Relaxed surfaces of LaHfBiO6 (P312)

Miller indices refer to the conventional cell with roughly a = 5.5 Å, c = 5.1 Å. A slab's termination, or an adsorbate's site, needn't be the most stable one. Unless it was free, the lattice is the bulk crystal's, which may come from another functional.

A (0001) slab with H added as an adsorbate (4 Bi, 1 H, 4 Hf, 4 La and 24 O atoms, net moment 1 μB), relaxed in r2SCAN with the first 11 atoms held:
37
Lattice="5.5225 0 0 0 9.5653 0 0 0 25.9607" pbc="T T F"
La 0.151 9.349 7.168
O 1.389 7.154 7.772
O 1.731 2.793 7.94
O 4.915 4.717 7.889
O 4.285 7.782 7.927
O 2.192 0.044 7.987
O 4.621 1.589 8.085
Hf 0.089 3.206 9.021
Bi 5.443 6.322 8.998
Bi 2.809 1.646 9.239
Hf 2.656 7.954 9.221
O 3.653 6.413 10.14
O 0.847 4.827 10.171
O 0.811 7.929 10.216
O 3.929 3.009 10.307
O 3.443 9.528 10.332
O 1.075 1.838 10.391
La 2.74 4.653 11.677
La 5.492 0.159 11.759
O 4.696 4.698 13.122
O 2.15 6.465 13.136
O 1.535 3.033 13.176
O 4.585 8.101 13.222
O 4.262 1.736 13.271
O 1.831 9.511 13.405
Bi 0.121 6.403 14.142
Hf 2.865 7.979 14.315
Bi 2.517 1.653 14.42
Hf 5.327 3.177 14.355
O 0.814 1.78 15.514
O 3.524 3.212 15.487
O 4.01 6.698 15.529
O 3.48 0.103 15.609
O 0.566 4.661 15.552
H 4.42 0.313 15.727
O 1.498 7.242 15.654
La 2.584 5.192 16.334

A (0001) slab with H added as an adsorbate (4 Bi, 1 H, 4 Hf, 4 La and 24 O atoms, net moment 1 μB), relaxed in r2SCAN with the first 11 atoms held:
37
Lattice="5.5225 0 0 0 9.5653 0 0 0 25.9607" pbc="T T F"
La 0.151 9.349 7.168
O 1.389 7.154 7.772
O 1.731 2.793 7.94
O 4.915 4.717 7.889
O 4.285 7.782 7.927
O 2.192 0.044 7.987
O 4.621 1.589 8.085
Hf 0.089 3.206 9.021
Bi 5.443 6.322 8.998
Bi 2.809 1.646 9.239
Hf 2.656 7.954 9.221
O 0.859 4.823 10.165
O 3.666 6.429 10.156
O 0.824 7.891 10.211
O 3.892 3.054 10.294
O 3.441 9.528 10.329
O 1.057 1.823 10.392
La 2.72 4.729 11.684
La 0.028 0.062 11.755
O 4.795 4.583 13.067
O 1.778 6.594 13.091
O 4.335 8.016 13.121
O 1.947 3.088 13.301
O 1.828 0.074 13.369
O 4.627 1.633 13.353
Bi 5.403 6.39 14.114
Hf 0.118 3.161 14.279
Hf 2.7 7.996 14.347
Bi 2.87 1.529 14.521
O 3.497 6.405 15.426
O 0.587 4.836 15.5
O 4.023 2.986 15.595
O 0.926 7.813 15.577
O 3.45 9.46 15.574
O 1.386 2.324 15.74
H 0.341 8.559 15.774
La 2.61 4.544 16.341

A (0001) slab with H added as an adsorbate (4 Bi, 1 H, 4 Hf, 4 La and 24 O atoms, net moment 1 μB), relaxed in r2SCAN with the first 11 atoms held:
37
Lattice="5.5225 0 0 0 9.5653 0 0 0 25.9607" pbc="T T F"
La 0.151 9.349 7.168
O 1.389 7.154 7.772
O 1.731 2.793 7.94
O 4.915 4.717 7.889
O 4.285 7.782 7.927
O 2.192 0.044 7.987
O 4.621 1.589 8.085
Hf 0.089 3.206 9.021
Bi 5.443 6.322 8.998
Bi 2.809 1.646 9.239
Hf 2.656 7.954 9.221
O 3.669 6.436 10.148
O 0.85 4.82 10.17
O 0.832 7.883 10.218
O 3.888 3.056 10.298
O 3.462 9.523 10.32
O 1.043 1.781 10.378
La 2.728 4.768 11.689
La 0.009 0.032 11.761
O 1.629 6.501 13.081
O 4.312 7.818 13.111
O 4.751 4.723 13.196
O 1.936 9.542 13.242
O 1.92 3.206 13.287
O 4.776 1.656 13.368
Bi 5.358 6.43 14.236
Hf 0.138 3.221 14.32
Hf 2.536 7.91 14.286
Bi 2.877 1.576 14.462
O 3.538 6.356 15.362
O 0.826 7.81 15.384
O 0.589 4.95 15.519
O 4.071 3.022 15.645
O 3.504 9.246 15.647
O 1.387 2.488 15.811
H 4.457 9.138 15.791
La 2.618 4.515 16.381

A (0001) slab with H added as an adsorbate (4 Bi, 1 H, 4 Hf, 4 La and 24 O atoms, net moment 1 μB), relaxed in r2SCAN with the first 11 atoms held:
37
Lattice="5.5225 0 0 0 9.5653 0 0 0 25.9607" pbc="T T F"
La 0.151 9.349 7.168
O 1.389 7.154 7.772
O 1.731 2.793 7.94
O 4.915 4.717 7.889
O 4.285 7.782 7.927
O 2.192 0.044 7.987
O 4.621 1.589 8.085
Hf 0.089 3.206 9.021
Bi 5.443 6.322 8.998
Bi 2.809 1.646 9.239
Hf 2.656 7.954 9.221
O 3.651 6.41 10.142
O 0.854 4.827 10.168
O 0.819 7.898 10.223
O 3.913 3.034 10.297
O 3.438 9.527 10.329
O 1.074 1.845 10.393
La 2.725 4.688 11.674
La 5.52 0.128 11.763
O 4.753 4.718 13.038
O 4.336 1.716 13.217
O 1.579 2.921 13.229
O 2.18 6.431 13.223
O 4.575 8.086 13.24
O 1.793 9.459 13.397
Bi 0.167 6.441 14.149
Hf 5.313 3.229 14.232
Bi 2.61 1.558 14.413
Hf 2.928 8.033 14.47
O 3.525 3.213 15.399
O 0.594 4.6 15.505
O 3.401 0.124 15.595
O 0.771 1.773 15.595
O 4.058 6.669 15.578
O 1.516 7.21 15.719
H 0.323 0.928 15.751
La 2.591 5.164 16.321

A (0001) slab (4 Bi, 4 Hf, 4 La and 24 O atoms), relaxed in r2SCAN with the first 11 atoms held:
36
Lattice="5.5225 0 0 0 9.5653 0 0 0 25.9607" pbc="T T F"
La 0.151 9.349 7.168
O 1.389 7.154 7.772
O 1.731 2.793 7.94
O 4.915 4.717 7.889
O 4.285 7.782 7.927
O 2.192 0.044 7.987
O 4.621 1.589 8.085
Hf 0.089 3.206 9.021
Bi 5.443 6.322 8.998
Bi 2.809 1.646 9.239
Hf 2.656 7.954 9.221
O 0.859 4.821 10.169
O 3.671 6.437 10.154
O 0.829 7.878 10.216
O 3.88 3.073 10.286
O 3.457 9.521 10.322
O 1.036 1.775 10.371
La 2.73 4.786 11.687
La 0.02 0.01 11.765
O 4.809 4.74 13.135
O 1.719 6.555 13.08
O 1.914 3.089 13.231
O 4.397 7.859 13.165
O 1.887 0.039 13.289
O 4.598 1.655 13.299
Hf 0.091 3.173 14.232
Bi 5.467 6.432 14.211
Hf 2.665 7.992 14.428
Bi 2.826 1.542 14.458
O 3.664 6.387 15.377
O 3.98 3.01 15.523
O 0.56 4.828 15.463
O 1.028 7.57 15.513
O 3.368 9.505 15.561
O 1.355 2.375 15.68
La 2.599 4.582 16.283
